Relaxed point defects in BiSr3I3 (Pm-3m)

Each is one defect in a periodic cell, named by the atoms that it adds and removes. Nearby atoms may have rearranged, and its site needn't be the most stable one. Unless it was free, the lattice is the bulk crystal's, which may come from another functional.

One I vacancy (Bi9I26Sr27, net moment 1 μB), relaxed in r2SCAN+rVV10:
62
Lattice="0 13.3518 6.6759 13.3518 -6.6759 0 20.0278 6.6759 -6.6759" pbc="T T T"
Bi 20.028 6.683 -6.666
I 16.689 0.023 -3.338
Sr 20.027 0.013 -3.345
I 23.364 0.021 -3.34
I 13.346 3.329 -3.331
I 26.708 3.337 -3.328
I 20.029 3.373 -3.344
Sr 13.349 6.673 -3.334
I 16.686 6.671 -3.337
I 23.368 6.67 -3.338
Sr 26.704 6.676 -3.338
I 30.04 6.682 -3.338
Sr 20.027 6.761 -3.339
Sr 20.028 13.267 -3.336
Sr 20.027 10.017 -0.089
Sr 6.674 -3.336 0.002
I 10.011 -3.339 -0.001
I 16.693 -3.338 -0.019
Sr 3.341 0.001 0.001
Bi 6.676 0.003 -0.004
Sr 10.011 -0.002 0
Bi 13.352 -0.013 0.013
Sr 16.693 -0.001 0
Bi 20.03 0.005 -0.006
Sr 6.679 3.342 -0.024
I 10.015 3.336 -0.018
Sr 13.352 3.331 0.013
I 16.69 3.338 0
Sr 20.027 3.345 -0.013
Sr 10.014 6.676 0
Bi 13.35 6.671 0.006
Sr 16.686 6.677 0
Bi 20.027 6.689 -0.013
Sr 23.368 6.678 0
I 10.012 10.015 0.018
Sr 13.349 10.01 0.024
I 16.686 10.014 0.019
I 23.368 10.015 0.001
Sr 26.706 10.012 -0.002
Bi 13.352 13.349 0.004
Bi 20.028 13.345 -0.01
Sr 16.687 13.35 -0.001
Sr 23.369 13.352 -0.002
Bi 26.704 13.352 0
Sr 30.039 13.352 0.002
I 16.691 16.689 0
Sr 20.028 16.69 0
I 23.365 16.69 0
Sr 13.352 -3.341 0.089
I 6.671 3.339 3.328
I 13.35 3.303 3.344
I 3.342 6.681 3.337
Sr 6.679 6.679 3.334
I 10.015 6.655 3.34
Sr 13.353 6.662 3.345
I 16.69 6.653 3.338
Sr 20.028 6.692 3.331
I 6.682 10.022 3.331
I 20.029 10.026 3.295
Sr 13.352 13.336 3.345
I 10.014 13.352 3.338
I 13.351 10.002 3.381
